Relaxed surfaces of Ta3C4Sc2Hg2 (P63/mmc)

Miller indices refer to the conventional cell with roughly a = 3.2 Å, c = 35.6 Å. A slab's termination, or an adsorbate's site, needn't be the most stable one. Unless it was free, the lattice is the bulk crystal's, which may come from another functional.

A (0001) slab with O added as an adsorbate (C24Hg12OSc12Ta18), relaxed in r2SCAN with the first 60 atoms held:
67
Lattice="0 5.5344 0 -4.793 2.7672 0 0 0 47.4774" pbc="T T F"
Hg -3.195 1.845 6.156
Hg 0 1.845 6.156
Hg -1.598 4.612 6.156
Sc -1.598 0.922 8.581
Sc -3.195 3.69 8.581
Sc 0 3.69 8.581
C 0 0 9.847
C -1.598 2.767 9.847
C -3.195 5.534 9.847
Ta -3.195 1.845 11.129
Ta 0 1.845 11.129
Ta -1.598 4.612 11.129
C -1.598 0.922 12.39
C -3.195 3.69 12.39
C 0 3.69 12.39
Ta 0 0 13.716
Ta -1.598 2.767 13.716
Ta -3.195 5.534 13.716
C -1.598 0.922 15.027
C -3.195 3.69 15.027
C 0 3.69 15.027
Ta -3.195 1.845 16.263
Ta 0 1.845 16.263
Ta -1.598 4.612 16.263
C 0 0 17.562
C -1.598 2.767 17.562
C -3.195 5.534 17.562
Sc -1.598 0.922 18.824
Sc -3.195 3.69 18.824
Sc 0 3.69 18.824
Hg -3.195 1.845 21.209
Hg 0 1.845 21.209
Hg -1.598 4.612 21.209
Hg -1.598 0.922 23.768
Hg -3.195 3.69 23.768
Hg 0 3.69 23.768
Sc -3.195 1.845 26.154
Sc 0 1.845 26.154
Sc -1.598 4.612 26.154
C 0 0 27.415
C -1.598 2.767 27.415
C -3.195 5.534 27.415
Ta -1.598 0.922 28.715
Ta -3.195 3.69 28.715
Ta 0 3.69 28.715
C -3.195 1.845 29.95
C 0 1.845 29.95
C -1.598 4.612 29.95
Ta 0 0 31.261
Ta -1.598 2.767 31.261
Ta -3.195 5.534 31.261
C -3.195 1.845 32.587
C 0 1.845 32.587
C -1.598 4.612 32.587
Ta -1.598 0.922 33.848
Ta -3.195 3.69 33.848
Ta 0 3.69 33.848
C 0 0 35.13
C -1.598 2.767 35.13
C -3.195 5.534 35.13
Sc -3.181 1.836 36.385
Sc 0 1.862 36.385
Sc -1.612 4.604 36.385
Hg -1.577 0.911 38.754
Hg -3.215 3.678 38.754
Hg 0 3.713 38.754
O 0 0 40.048

A (0001) slab with O added as an adsorbate (C24Hg12OSc12Ta18), relaxed in r2SCAN with the first 60 atoms held:
67
Lattice="0 5.5344 0 -4.793 2.7672 0 0 0 47.4774" pbc="T T F"
Hg -3.195 1.845 6.156
Hg 0 1.845 6.156
Hg -1.598 4.612 6.156
Sc -1.598 0.922 8.581
Sc -3.195 3.69 8.581
Sc 0 3.69 8.581
C 0 0 9.847
C -1.598 2.767 9.847
C -3.195 5.534 9.847
Ta -3.195 1.845 11.129
Ta 0 1.845 11.129
Ta -1.598 4.612 11.129
C -1.598 0.922 12.39
C -3.195 3.69 12.39
C 0 3.69 12.39
Ta 0 0 13.716
Ta -1.598 2.767 13.716
Ta -3.195 5.534 13.716
C -1.598 0.922 15.027
C -3.195 3.69 15.027
C 0 3.69 15.027
Ta -3.195 1.845 16.263
Ta 0 1.845 16.263
Ta -1.598 4.612 16.263
C 0 0 17.562
C -1.598 2.767 17.562
C -3.195 5.534 17.562
Sc -1.598 0.922 18.824
Sc -3.195 3.69 18.824
Sc 0 3.69 18.824
Hg -3.195 1.845 21.209
Hg 0 1.845 21.209
Hg -1.598 4.612 21.209
Hg -1.598 0.922 23.768
Hg -3.195 3.69 23.768
Hg 0 3.69 23.768
Sc -3.195 1.845 26.154
Sc 0 1.845 26.154
Sc -1.598 4.612 26.154
C 0 0 27.415
C -1.598 2.767 27.415
C -3.195 5.534 27.415
Ta -1.598 0.922 28.715
Ta -3.195 3.69 28.715
Ta 0 3.69 28.715
C -3.195 1.845 29.95
C 0 1.845 29.95
C -1.598 4.612 29.95
Ta 0 0 31.261
Ta -1.598 2.767 31.261
Ta -3.195 5.534 31.261
C -3.195 1.845 32.587
C 0 1.845 32.587
C -1.598 4.612 32.587
Ta -1.598 0.922 33.848
Ta -3.195 3.69 33.848
Ta 0 3.69 33.848
C 0 0 35.13
C -1.598 2.767 35.13
C -3.195 5.534 35.13
Sc -3.195 1.845 36.347
Sc 0 1.845 36.399
Sc -1.598 4.612 36.399
Hg -1.615 0.933 38.758
Hg -3.195 3.669 38.758
Hg -4.775 6.467 38.758
O -3.195 1.845 40.058
